Relaxed structures from a DFT study of the coincidence interface of Pnma NiSi(010) with two sheets of graphene

They can include metastable forms and reference structures, such as a clean host or a free molecule. Learned potentials proposed many of the starting structures, and made any amorphous part.

A slab (C84Ni38Si38), relaxed in r2SCAN+rVV10 with the first 42 atoms held:
160
Lattice="5.0979 5.5565 0 -10.1958 11.1131 0 0 0 24.2858" pbc="T T F"
C 0 0 18.298
C 1.699 1.852 18.298
C -0.728 2.381 18.298
C 0.647 2.822 18.298
C -1.78 3.352 18.298
C 3.399 3.704 18.298
C 0.971 4.234 18.298
C 2.347 4.675 18.298
C -1.457 4.763 18.298
C -0.081 5.204 18.298
C -3.884 5.292 18.298
C -2.508 5.733 18.298
C 2.67 6.086 18.298
C -4.936 6.262 18.298
C 4.046 6.527 18.298
C 0.243 6.615 18.298
C -2.185 7.144 18.298
C 1.618 7.056 18.298
C -0.809 7.585 18.298
C -4.612 7.673 18.298
C -3.237 8.114 18.298
C -7.04 8.203 18.298
C 1.942 8.467 18.298
C -5.664 8.644 18.298
C -0.486 8.996 18.298
C -8.092 9.173 18.298
C 0.89 9.437 18.298
C -2.913 9.526 18.298
C -1.537 9.967 18.298
C -5.341 10.055 18.298
C -3.965 10.496 18.298
C -7.768 10.584 18.298
C -6.393 11.025 18.298
C -1.214 11.378 18.298
C -8.82 11.554 18.298
C -3.641 11.907 18.298
C -2.266 12.348 18.298
C -6.069 12.436 18.298
C -4.693 12.877 18.298
C -7.121 13.406 18.298
C -4.37 14.288 18.298
C -5.422 15.258 18.298
Si 1.254 1.592 5.13
Si -1.443 3.691 5.063
Ni -2.25 5.813 5.147
Si 1.143 7.197 5.071
Si -3.99 7.259 5.112
Si -6.399 9.143 5.102
Si -1.442 9.225 5.135
Si -3.908 12.777 5.109
Si -6.427 14.767 5.106
Ni 0.297 5.111 5.155
Ni 2.88 5.754 5.163
Ni -4.68 10.63 5.221
Ni 0.313 10.685 5.208
Ni -7.202 11.281 5.208
Ni -2.197 11.334 5.222
Ni -4.689 16.161 5.21
Si -0.648 0.821 6.63
Ni 0.226 2.981 6.645
Si 1.881 4.475 6.65
Si -3.201 4.535 6.716
Si -0.7 6.36 6.709
Ni 2.76 7.89 6.68
Ni 0.216 8.546 6.652
Si -8.209 10.022 6.718
Ni -7.339 13.417 6.678
Si -5.758 6.349 6.783
Ni -2.341 7.897 6.766
Ni -4.833 8.549 6.79
Si -3.172 10.117 6.845
Si -5.656 11.888 6.769
Ni -2.278 13.436 6.783
Ni -4.81 14.071 6.753
Si 1.245 1.701 8.258
Si -1.37 3.647 8.269
Ni 2.851 5.782 8.27
Si 1.136 7.292 8.315
Si -6.488 14.734 8.339
Ni -4.755 16.193 8.277
Ni 0.333 5.113 8.368
Ni -2.239 5.752 8.443
Si -3.957 7.232 8.423
Si -1.342 9.122 8.408
Si -6.38 9.151 8.427
Ni 0.329 10.613 8.378
Ni -7.285 11.341 8.381
Si -3.846 12.829 8.445
Ni -4.719 10.675 8.515
Ni -2.166 11.296 8.602
Ni 0.292 2.981 9.811
Ni 2.796 7.858 9.793
Si -0.602 0.813 9.881
Ni -2.363 7.817 9.892
Ni 0.245 8.548 9.987
Si -8.291 10.053 10.003
Si -5.772 12.031 10.048
Ni -7.441 13.546 10.05
Ni -4.902 14.168 9.993
Si 1.831 4.662 10.089
Si -0.598 6.469 10.074
Ni -4.852 8.516 10.087
Ni -2.225 13.468 10.057
Si -5.479 6.327 10.271
Si -3.078 9.88 10.264
Si -3.556 4.774 10.37
Ni -1.418 4.503 10.523
Ni -2.207 11.458 11.446
Ni 2.999 5.998 11.54
Ni -4.747 10.73 11.482
Ni -7.352 11.38 11.503
Ni -4.742 16.257 11.494
Si 1.133 1.717 11.599
Si 1.199 7.257 11.554
Si -6.446 9.319 11.575
Si -3.913 12.836 11.558
Si -6.524 14.935 11.582
Si -1.08 2.614 11.779
C -2.691 4.224 14.905
C -1.318 4.667 14.921
C -3.744 5.195 14.869
C 1.434 5.547 14.946
C -0.992 6.076 14.898
C 0.381 6.518 14.92
C -3.419 6.605 14.859
C -2.045 7.047 14.868
C -5.846 7.136 14.874
C -4.472 7.577 14.865
C 0.707 7.929 14.905
C -6.9 8.106 14.909
C 2.081 8.371 14.931
C -1.72 8.458 14.862
C -0.346 8.9 14.873
C -4.147 8.987 14.879
C -2.774 9.429 14.868
C -6.575 9.517 14.925
C -9.004 10.046 14.947
C -5.2 9.958 14.911
C -0.02 10.31 14.861
C -7.629 10.488 14.942
C -2.449 10.839 14.876
C -1.074 11.281 14.86
C -4.876 11.368 14.924
C -3.502 11.81 14.915
C -7.304 11.897 14.946
C -5.93 12.339 14.938
C -3.177 13.22 14.925
C -5.605 13.749 14.948
C -4.231 14.191 14.941
C 0.463 1.313 14.979
C -0.59 2.285 14.978
C 2.162 3.166 14.962
C -0.265 3.696 14.955
C 1.109 4.137 14.955
C 3.862 5.018 14.974
C 2.808 5.989 14.965
C 3.133 7.4 14.968
C -10.058 11.017 14.967
C -8.359 12.869 14.964
C -6.659 14.721 14.962

A slab (C84Ni39Si39), relaxed in r2SCAN+rVV10 with the first 42 atoms held:
162
Lattice="5.0979 5.5565 0 -10.1958 11.1131 0 0 0 24.2858" pbc="T T F"
C 0 0 18.298
C 0.324 1.411 18.298
C 1.699 1.852 18.298
C -0.728 2.381 18.298
C 2.023 3.263 18.298
C 3.399 3.704 18.298
C -0.405 3.793 18.298
C 0.971 4.234 18.298
C -2.832 4.322 18.298
C -1.457 4.763 18.298
C 3.722 5.116 18.298
C -3.884 5.292 18.298
C 1.295 5.645 18.298
C 2.67 6.086 18.298
C -1.133 6.174 18.298
C 0.243 6.615 18.298
C -3.56 6.703 18.298
C -2.185 7.144 18.298
C -5.988 7.232 18.298
C 2.994 7.497 18.298
C -4.612 7.673 18.298
C 0.566 8.026 18.298
C -7.04 8.203 18.298
C 1.942 8.467 18.298
C -1.861 8.555 18.298
C -0.486 8.996 18.298
C -4.289 9.085 18.298
C -2.913 9.526 18.298
C -6.716 9.614 18.298
C -9.144 10.143 18.298
C -5.341 10.055 18.298
C -0.162 10.408 18.298
C -7.768 10.584 18.298
C -2.589 10.937 18.298
C -1.214 11.378 18.298
C -5.017 11.466 18.298
C -3.641 11.907 18.298
C -7.445 11.995 18.298
C -6.069 12.436 18.298
C -3.318 13.318 18.298
C -5.745 13.847 18.298
C -4.37 14.288 18.298
Si -2.153 2.827 5.092
Si 2.704 2.983 5.131
Si 0.359 4.878 5.067
Ni -0.558 7.008 5.147
Si -2.312 8.454 5.136
Si -7.666 8.653 5.118
Si 0.15 10.668 5.097
Si -4.74 15.878 5.132
Ni -0.436 1.382 5.231
Ni 2.093 6.285 5.203
Ni -3.183 6.413 5.238
Ni -5.88 7.178 5.185
Si -5.003 10.621 5.15
Ni -3.268 12.053 5.223
Ni -8.182 11.918 5.26
Ni -5.731 12.729 5.277
Ni -3.243 4.239 6.554
Si -1.527 5.679 6.575
Si -4.264 7.749 6.624
Si 1.019 7.661 6.58
Ni -0.696 9.185 6.563
Ni -3.332 9.877 6.647
Ni -0.596 3.559 6.691
Ni -5.915 9.256 6.72
Si -1.686 11.38 6.687
Ni 1.908 4.251 6.82
Si 3.61 5.787 6.798
Si 1.058 2.022 6.861
Si -6.714 11.453 6.892
Si -4.176 13.222 6.877
Ni -5.801 14.752 6.866
Ni -8.362 9.873 6.952
Ni -3.179 6.388 8.113
Ni -0.613 7.091 8.17
Si -2.311 8.567 8.22
Si 0.196 10.452 8.231
Si -2.25 3.025 8.263
Si 0.264 4.91 8.342
Ni 1.942 6.432 8.3
Ni -5.749 7.034 8.342
Si -4.885 10.391 8.42
Ni -0.578 1.549 8.497
Si -7.41 8.528 8.494
Ni -3.202 11.907 8.494
Si -7.396 14.163 8.547
Si -4.834 16.038 8.528
Ni -5.733 12.622 8.616
Ni -8.23 11.96 8.662
Ni -3.244 4.364 9.74
Si -1.588 5.918 9.861
Si -4.067 7.564 9.912
Si 0.941 7.752 9.88
Ni -0.749 9.191 9.883
Ni -3.255 9.737 9.894
Ni -0.736 3.743 10.046
Ni 1.757 4.413 10.038
Ni -5.782 9.039 10.048
Si 3.453 5.827 10.094
Si -1.658 11.321 10.117
Ni -5.82 14.796 10.123
Si 1.015 2.299 10.218
Ni -8.327 9.762 10.179
Si -6.515 11.131 10.218
Si -4.159 13.1 10.208
Ni -8.172 11.935 11.447
Ni -0.697 1.674 11.507
Ni -3.058 6.297 11.486
Ni 1.87 6.578 11.497
Ni -5.518 6.9 11.504
Ni -0.627 7.219 11.471
Si -2.495 3.168 11.553
Si 0.173 5.141 11.573
Si -7.281 8.202 11.637
Si -2.456 8.503 11.589
Si 0.364 10.293 11.573
Si -6.296 13.104 11.615
Si -4.902 16.27 11.64
Ni -4.383 14.157 12.173
C -4.338 14.377 14.827
C 0.029 0.09 14.907
C 1.729 1.94 14.91
C -0.699 2.469 14.927
C 0.675 2.911 14.92
C -1.753 3.441 14.946
C 3.425 3.793 14.898
C 1 4.321 14.929
C 2.373 4.763 14.916
C -0.054 5.293 14.947
C 2.698 6.174 14.921
C 4.073 6.616 14.919
C 1.645 7.145 14.944
C -4.581 7.761 14.949
C -7.006 8.29 14.916
C -5.633 8.733 14.927
C -8.057 9.264 14.881
C -2.882 9.612 14.938
C -5.308 10.142 14.906
C -1.508 10.056 14.948
C -3.935 10.583 14.912
C -7.736 10.672 14.897
C -6.362 11.113 14.898
C -1.183 11.465 14.944
C -8.791 11.643 14.902
C -3.608 11.991 14.896
C -2.236 12.436 14.922
C -6.04 12.521 14.888
C -4.663 12.96 14.856
C -7.093 13.495 14.9
C -5.398 15.351 14.873
C -1.428 4.85 14.953
C -3.855 5.38 14.967
C -2.481 5.822 14.961
C -4.907 6.352 14.957
C 0.271 6.702 14.955
C -2.155 7.231 14.962
C -0.781 7.673 14.957
C -3.208 8.202 14.955
C 1.97 8.555 14.958
C -0.456 9.084 14.959
C 0.918 9.526 14.967

A slab (C84Ni40Si40), relaxed in r2SCAN+rVV10 with the first 42 atoms held:
164
Lattice="5.0979 5.5565 0 -10.1958 11.1131 0 0 0 24.2858" pbc="T T F"
C 0 0 18.298
C 1.699 1.852 18.298
C -0.728 2.381 18.298
C 0.647 2.822 18.298
C -1.78 3.352 18.298
C 3.399 3.704 18.298
C 0.971 4.234 18.298
C 2.347 4.675 18.298
C -1.457 4.763 18.298
C -0.081 5.204 18.298
C -3.884 5.292 18.298
C -2.508 5.733 18.298
C 2.67 6.086 18.298
C -4.936 6.262 18.298
C 4.046 6.527 18.298
C 0.243 6.615 18.298
C -2.185 7.144 18.298
C 1.618 7.056 18.298
C -0.809 7.585 18.298
C -4.612 7.673 18.298
C -3.237 8.114 18.298
C -7.04 8.203 18.298
C 1.942 8.467 18.298
C -5.664 8.644 18.298
C -0.486 8.996 18.298
C -8.092 9.173 18.298
C 0.89 9.437 18.298
C -2.913 9.526 18.298
C -1.537 9.967 18.298
C -5.341 10.055 18.298
C -3.965 10.496 18.298
C -7.768 10.584 18.298
C -6.393 11.025 18.298
C -1.214 11.378 18.298
C -8.82 11.554 18.298
C -3.641 11.907 18.298
C -2.266 12.348 18.298
C -6.069 12.436 18.298
C -4.693 12.877 18.298
C -7.121 13.406 18.298
C -4.37 14.288 18.298
C -5.422 15.258 18.298
Si -0.75 1.019 4.905
Si -3.302 4.567 4.905
Si 1.794 4.569 4.906
Si -5.85 6.578 4.904
Si -0.751 6.575 4.903
Si -8.402 10.126 4.906
Si -3.302 10.124 4.906
Si -5.849 12.135 4.905
Ni 0.976 2.456 4.995
Ni -1.572 3.134 4.991
Ni -4.123 8.012 4.996
Ni 0.976 8.011 4.995
Ni -6.671 8.692 4.991
Ni -1.572 8.69 4.99
Ni -4.123 13.57 4.995
Ni -6.67 14.249 4.992
Si -0.015 3.727 6.519
Ni -1.681 5.248 6.52
Ni 3.416 5.249 6.522
Ni -4.231 5.898 6.522
Ni 0.867 5.898 6.525
Si -2.561 7.419 6.516
Si 2.536 7.42 6.517
Si -5.113 9.285 6.518
Si -0.015 9.284 6.518
Ni -6.779 10.807 6.521
Ni -1.681 10.806 6.52
Ni -9.328 11.456 6.526
Ni -4.23 11.456 6.523
Si -7.659 12.977 6.517
Si -2.562 12.977 6.517
Si -5.112 14.842 6.52
Si -0.73 0.947 8.188
Ni 0.952 2.453 8.19
Ni -1.599 3.138 8.19
Si -3.279 4.643 8.186
Si 1.819 4.644 8.188
Si -5.828 6.503 8.187
Si -0.73 6.503 8.187
Ni -4.147 8.009 8.187
Ni 0.95 8.009 8.189
Ni -6.696 8.694 8.189
Ni -1.599 8.694 8.188
Si -8.374 10.2 8.188
Si -3.278 10.2 8.187
Si -5.827 12.06 8.187
Ni -4.146 13.567 8.19
Ni -6.696 14.252 8.189
Ni -4.23 5.899 9.849
Si -0.016 3.727 9.859
Ni -1.682 5.249 9.853
Ni 3.416 5.248 9.853
Ni 0.866 5.9 9.852
Si -2.564 7.422 9.861
Si 2.533 7.421 9.862
Si -5.113 9.282 9.859
Si -0.017 9.282 9.86
Ni -6.777 10.806 9.855
Ni -1.681 10.804 9.853
Ni -9.326 11.457 9.85
Ni -4.229 11.457 9.85
Si -7.658 12.979 9.862
Si -2.562 12.978 9.862
Si -5.114 14.84 9.861
Ni 0.977 2.454 11.383
Ni -1.572 3.134 11.388
Ni -4.123 8.012 11.388
Ni 0.974 8.013 11.39
Ni -6.669 8.692 11.392
Ni -1.572 8.689 11.393
Ni -4.119 13.572 11.389
Ni -6.67 14.25 11.394
Si -0.749 1.019 11.459
Si -3.302 4.568 11.459
Si 1.794 4.568 11.461
Si -5.848 6.576 11.461
Si -0.753 6.576 11.464
Si -8.398 10.127 11.46
Si -3.301 10.124 11.458
Si -5.845 12.136 11.464
C 0.407 1.309 14.939
C -0.647 2.28 14.945
C 2.106 3.161 14.937
C -0.321 3.69 14.943
C 1.052 4.132 14.941
C -2.748 4.219 14.938
C -1.374 4.661 14.94
C 3.805 5.013 14.933
C -3.802 5.191 14.929
C 1.378 5.542 14.937
C 2.752 5.985 14.937
C -1.049 6.071 14.932
C 0.325 6.513 14.935
C -3.476 6.601 14.928
C -2.103 7.043 14.929
C -5.904 7.13 14.932
C 3.078 7.395 14.942
C -4.53 7.572 14.931
C 0.651 7.924 14.928
C -6.958 8.101 14.925
C 2.025 8.366 14.939
C -1.778 8.453 14.927
C -0.403 8.895 14.923
C -4.205 8.982 14.933
C -2.831 9.424 14.935
C -6.633 9.511 14.924
C -9.061 10.04 14.931
C -5.259 9.953 14.929
C -0.078 10.305 14.927
C -7.687 10.483 14.929
C -2.506 10.834 14.931
C -1.132 11.277 14.929
C -4.934 11.363 14.93
C -3.56 11.805 14.928
C -7.362 11.893 14.932
C -5.988 12.335 14.933
C -8.415 12.864 14.935
C -3.235 13.216 14.922
C -5.662 13.745 14.933
C -4.289 14.186 14.927
C -6.716 14.716 14.93
C -5.016 16.568 14.935

A slab (C84Ni41Si41), relaxed in r2SCAN+rVV10 with the first 42 atoms held:
166
Lattice="5.0979 5.5565 0 -10.1958 11.1131 0 0 0 24.2858" pbc="T T F"
C 0 0 18.298
C 1.699 1.852 18.298
C -0.728 2.381 18.298
C 0.647 2.822 18.298
C -1.78 3.352 18.298
C 3.399 3.704 18.298
C 0.971 4.234 18.298
C 2.347 4.675 18.298
C -1.457 4.763 18.298
C -0.081 5.204 18.298
C -3.884 5.292 18.298
C -2.508 5.733 18.298
C 2.67 6.086 18.298
C -4.936 6.262 18.298
C 4.046 6.527 18.298
C 0.243 6.615 18.298
C -2.185 7.144 18.298
C 1.618 7.056 18.298
C -0.809 7.585 18.298
C -4.612 7.673 18.298
C -3.237 8.114 18.298
C -7.04 8.203 18.298
C 1.942 8.467 18.298
C -5.664 8.644 18.298
C -0.486 8.996 18.298
C -8.092 9.173 18.298
C 0.89 9.437 18.298
C -2.913 9.526 18.298
C -1.537 9.967 18.298
C -5.341 10.055 18.298
C -3.965 10.496 18.298
C -7.768 10.584 18.298
C -6.393 11.025 18.298
C -1.214 11.378 18.298
C -8.82 11.554 18.298
C -3.641 11.907 18.298
C -2.266 12.348 18.298
C -6.069 12.436 18.298
C -4.693 12.877 18.298
C -7.121 13.406 18.298
C -4.37 14.288 18.298
C -5.422 15.258 18.298
Si -4.087 7.737 4.707
Si -1.588 9.827 4.741
Si -6.756 9.958 4.742
Si -4.156 13.427 4.733
Si 0.872 2.401 4.808
Si -1.498 4.158 4.771
Si 3.499 4.321 4.788
Ni -4.937 5.654 4.822
Ni -2.353 6.299 4.824
Si 0.974 7.808 4.799
Ni -5.005 11.339 4.811
Ni -2.44 11.944 4.813
Ni 0.119 0.251 4.887
Ni 0.189 5.668 4.904
Ni 2.724 6.438 4.901
Ni -7.57 12.062 4.875
Si -5.961 6.981 6.294
Ni -7.626 8.544 6.299
Ni -2.529 8.467 6.314
Ni -5.091 9.142 6.25
Si -3.441 10.648 6.291
Ni 2.577 3.018 6.44
Si -3.377 5.09 6.361
Si -0.852 6.95 6.387
Ni 0.032 9.134 6.375
Si -8.517 10.751 6.408
Si -5.956 12.607 6.365
Ni -5.067 14.771 6.373
Si -0.829 1.453 6.489
Ni -2.5 2.949 6.457
Ni 0.051 3.638 6.549
Si 1.74 5.176 6.473
Si -6.623 9.796 7.948
Ni -2.472 11.938 7.933
Ni -5.005 5.693 7.987
Ni -2.469 6.394 8.038
Si -4.17 7.896 7.971
Si -1.612 9.745 7.978
Ni -4.975 11.301 8.008
Si -4.106 13.511 8.022
Ni 0.139 0.196 8.149
Si -1.597 4.228 8.138
Si 3.588 4.222 8.119
Ni 0.119 5.721 8.103
Si 0.995 7.923 8.074
Ni -7.488 12.001 8.079
Si 1.03 2.382 8.165
Ni 2.675 6.434 8.179
Si -6.083 6.905 9.576
Ni -2.608 8.481 9.625
Ni -7.594 8.563 9.561
Ni -0.024 9.215 9.635
Si -3.408 10.632 9.603
Si -0.859 7.037 9.664
Ni -5.099 9.108 9.706
Si -8.405 10.688 9.724
Si -5.843 12.566 9.719
Si -0.848 1.49 9.816
Ni -2.56 3.043 9.845
Ni 2.658 2.972 9.806
Ni 0.031 3.623 9.824
Si 1.707 5.116 9.792
Si -3.463 5.238 9.792
Ni -4.987 14.744 9.753
Ni 0.122 5.784 11.239
Ni -0.178 11.177 11.209
Ni 2.623 6.492 11.263
Ni -2.36 6.623 11.323
Si -4.269 7.703 11.335
Ni -9.96 11.291 11.257
Ni -4.791 11.324 11.288
Ni -7.421 11.932 11.281
Si 1.053 2.263 11.371
Si -1.626 4.44 11.354
Si 3.519 4.465 11.396
Si 0.853 7.916 11.416
Si -6.6 9.883 11.408
Si -3.686 13.425 11.455
Si -1.362 8.955 11.582
Ni -6.527 7.693 11.704
Si -2.448 11.188 11.773
Ni -5.816 13.625 11.826
C 0.364 1.308 14.899
C -0.69 2.279 14.899
C 2.062 3.16 14.898
C -0.365 3.689 14.905
C 1.009 4.131 14.9
C -2.792 4.218 14.923
C -1.418 4.66 14.918
C 3.762 5.013 14.897
C -3.845 5.19 14.939
C 1.334 5.541 14.902
C 2.709 5.984 14.897
C -1.093 6.07 14.928
C 0.281 6.512 14.92
C -3.52 6.599 14.947
C -2.146 7.041 14.942
C 3.034 7.394 14.901
C 0.606 7.922 14.931
C 1.98 8.365 14.918
C -6.674 9.511 14.941
C -9.103 10.04 14.908
C -5.301 9.953 14.946
C -7.728 10.482 14.919
C -4.976 11.363 14.936
C -7.405 11.891 14.907
C -6.03 12.332 14.907
C -8.458 12.863 14.902
C -3.276 13.215 14.947
C -5.705 13.744 14.889
C -4.328 14.187 14.915
C -6.76 14.717 14.892
C -5.059 16.567 14.897
C -5.946 7.129 14.964
C -4.572 7.571 14.96
C -6.999 8.101 14.953
C -1.821 8.452 14.957
C -0.446 8.894 14.952
C -4.247 8.981 14.957
C -2.874 9.422 14.966
C -0.121 10.304 14.953
C -2.549 10.834 14.967
C -1.173 11.276 14.969
C -3.603 11.806 14.957

A slab (C84Ni41Si41), relaxed in r2SCAN+rVV10 with the first 42 atoms held:
166
Lattice="5.0979 5.5565 0 -10.1958 11.1131 0 0 0 24.2858" pbc="T T F"
C 0 0 18.298
C 1.699 1.852 18.298
C -0.728 2.381 18.298
C 0.647 2.822 18.298
C -1.78 3.352 18.298
C 3.399 3.704 18.298
C 0.971 4.234 18.298
C 2.347 4.675 18.298
C -1.457 4.763 18.298
C -0.081 5.204 18.298
C -3.884 5.292 18.298
C -2.508 5.733 18.298
C 2.67 6.086 18.298
C -4.936 6.262 18.298
C 4.046 6.527 18.298
C 0.243 6.615 18.298
C -2.185 7.144 18.298
C 1.618 7.056 18.298
C -0.809 7.585 18.298
C -4.612 7.673 18.298
C -3.237 8.114 18.298
C -7.04 8.203 18.298
C 1.942 8.467 18.298
C -5.664 8.644 18.298
C -0.486 8.996 18.298
C -8.092 9.173 18.298
C 0.89 9.437 18.298
C -2.913 9.526 18.298
C -1.537 9.967 18.298
C -5.341 10.055 18.298
C -3.965 10.496 18.298
C -7.768 10.584 18.298
C -6.393 11.025 18.298
C -1.214 11.378 18.298
C -8.82 11.554 18.298
C -3.641 11.907 18.298
C -2.266 12.348 18.298
C -6.069 12.436 18.298
C -4.693 12.877 18.298
C -7.121 13.406 18.298
C -4.37 14.288 18.298
C -5.422 15.258 18.298
Si -1.247 6.104 4.587
Si -3.812 9.69 4.599
Si 1.274 9.698 4.604
Si -1.345 11.768 4.618
Si -6.459 11.853 4.638
Si -3.897 15.353 4.635
Ni -2.087 2.748 4.73
Si 1.193 4.271 4.666
Si 3.798 6.182 4.657
Ni -4.689 7.609 4.698
Ni 0.465 7.575 4.697
Ni -2.084 8.249 4.669
Ni -7.279 8.322 4.718
Ni -4.72 13.257 4.703
Ni 0.417 2.122 4.76
Ni -7.257 13.961 4.764
Ni -4.783 5.484 6.17
Si -3.094 6.996 6.171
Si -5.688 8.923 6.182
Si -0.545 8.861 6.208
Ni -2.241 10.39 6.2
Ni -7.347 10.466 6.215
Ni -4.806 11.073 6.166
Si -3.168 12.577 6.209
Si -0.559 3.36 6.309
Ni -2.227 4.854 6.262
Ni 2.857 4.913 6.328
Ni 0.317 5.542 6.342
Si 1.995 7.073 6.29
Ni -9.887 11.117 6.287
Si -8.227 12.653 6.293
Si -5.666 14.495 6.292
Ni -4.714 7.607 7.804
Ni -2.167 8.318 7.828
Si -1.288 11.653 7.838
Si -3.827 4.285 7.906
Ni 0.407 7.626 7.945
Ni -7.279 8.278 7.854
Si -8.923 9.843 7.912
Si -3.881 9.836 7.888
Si -6.309 11.717 7.87
Ni 0.394 2.112 7.994
Ni -2.153 2.787 7.986
Si 1.254 4.307 8.008
Si -1.304 6.132 7.953
Si 3.831 6.148 7.983
Ni -4.667 13.213 7.973
Ni -7.242 13.919 7.954
Si -5.723 8.851 9.439
Ni -2.264 10.398 9.431
Ni -7.317 10.475 9.412
Ni -4.823 5.535 9.501
Si -3.178 7.168 9.494
Si -0.572 8.913 9.527
Ni 2.863 4.883 9.647
Si 1.971 7.041 9.639
Ni -9.844 11.09 9.644
Si -3.019 12.511 9.642
Si -8.174 12.603 9.592
Si -5.641 14.523 9.604
Si -0.593 3.405 9.656
Ni -2.265 4.957 9.666
Ni 0.271 5.555 9.707
Ni -4.803 10.972 9.675
Ni -5.916 7.176 11.024
Ni 0.445 2.077 11.115
Ni 0.408 7.712 11.141
Si -8.748 9.741 11.128
Ni -4.653 13.184 11.058
Ni -7.192 13.858 11.11
Ni -2.13 2.739 11.15
Si 1.269 4.172 11.247
Si 3.824 6.201 11.243
Ni -2.135 8.52 11.185
Si -3.806 4.21 11.326
Si -1.324 6.342 11.301
Si -6.387 11.763 11.267
Ni -6.428 9.551 11.534
Si -1.06 10.552 11.509
Ni -3.547 6.43 11.559
Si -4.289 8.739 11.602
Si -2.681 13.255 12.044
C 0.305 1.573 14.872
C 0.63 2.982 14.867
C 2.004 3.424 14.874
C -1.798 3.511 14.873
C -0.423 3.953 14.866
C -2.851 4.482 14.9
C 2.33 4.834 14.867
C 3.704 5.276 14.872
C -0.098 5.363 14.874
C 1.276 5.805 14.867
C -2.525 5.892 14.913
C -1.152 6.334 14.897
C 4.029 6.687 14.869
C -3.578 6.863 14.938
C 1.601 7.215 14.872
C -0.827 7.744 14.909
C 2.975 7.657 14.867
C 0.547 8.186 14.893
C -1.88 8.715 14.937
C 0.873 9.596 14.914
C -9.162 10.305 14.912
C -0.18 10.568 14.944
C -6.409 11.186 14.937
C -8.837 11.715 14.891
C -7.463 12.156 14.905
C -7.138 13.566 14.892
C -5.764 14.008 14.91
C -5.438 15.419 14.894
C -4.953 6.421 14.957
C -6.004 7.393 14.982
C -3.253 8.274 14.952
C -5.681 8.803 14.976
C -4.307 9.245 14.963
C -8.109 9.335 14.96
C -6.734 9.775 14.961
C -1.555 10.125 14.953
C -3.982 10.656 14.962
C -2.608 11.096 14.971
C -5.035 11.628 14.951
C -2.281 12.507 14.986
C -4.712 13.038 14.952
C -3.338 13.481 14.975
